Relaxed surfaces of ZnO32Mg31 (P4/mmm)

Miller indices refer to the conventional cell with roughly a = 3.0 Å, c = 67.3 Å. A slab's termination, or an adsorbate's site, needn't be the most stable one. Unless it was free, the lattice is the bulk crystal's, which may come from another functional.

A (001) slab (31 Mg, 32 O and 1 Zn atoms), relaxed in r2SCAN with the first 56 atoms held:
64
Lattice="2.9745 0 0 0 2.9745 0 0 0 79.5148" pbc="T T F"
Mg 0 0 11.391
O 1.487 1.487 11.387
O 0 0 13.489
Mg 1.487 1.487 13.488
Mg 0 0 15.59
O 1.487 1.487 15.59
O 0 0 17.691
Mg 1.487 1.487 17.69
Mg 0 0 19.792
O 1.487 1.487 19.792
O 0 0 21.894
Mg 1.487 1.487 21.893
Mg 0 0 23.995
O 1.487 1.487 23.995
O 0 0 26.097
Mg 1.487 1.487 26.097
Mg 0 0 28.199
O 1.487 1.487 28.199
O 0 0 30.302
Mg 1.487 1.487 30.301
Mg 0 0 32.404
O 1.487 1.487 32.404
O 0 0 34.506
Mg 1.487 1.487 34.506
Mg 0 0 36.608
O 1.487 1.487 36.608
O 0 0 38.711
Mg 1.487 1.487 38.711
Mg 0 0 40.813
O 1.487 1.487 40.813
O 0 0 42.915
Mg 1.487 1.487 42.915
Mg 0 0 45.018
O 1.487 1.487 45.018
O 0 0 47.12
Mg 1.487 1.487 47.12
Mg 0 0 49.222
O 1.487 1.487 49.222
O 0 0 51.324
Mg 1.487 1.487 51.324
Mg 0 0 53.427
O 1.487 1.487 53.427
O 0 0 55.529
Mg 1.487 1.487 55.529
Mg 0 0 57.631
O 1.487 1.487 57.631
O 0 0 59.732
Mg 1.487 1.487 59.732
Mg 0 0 61.834
O 1.487 1.487 61.834
O 0 0 63.935
Mg 1.487 1.487 63.935
Mg 0 0 66.036
O 1.487 1.487 66.036
O 0 0 68.137
Mg 1.487 1.487 68.137
O 1.487 1.487 7.147
Zn 0 0 7.167
O 0 0 9.297
Mg 1.487 1.487 9.268
Mg 0 0 70.242
O 1.487 1.487 70.235
Mg 1.487 1.487 72.319
O 0 0 72.363
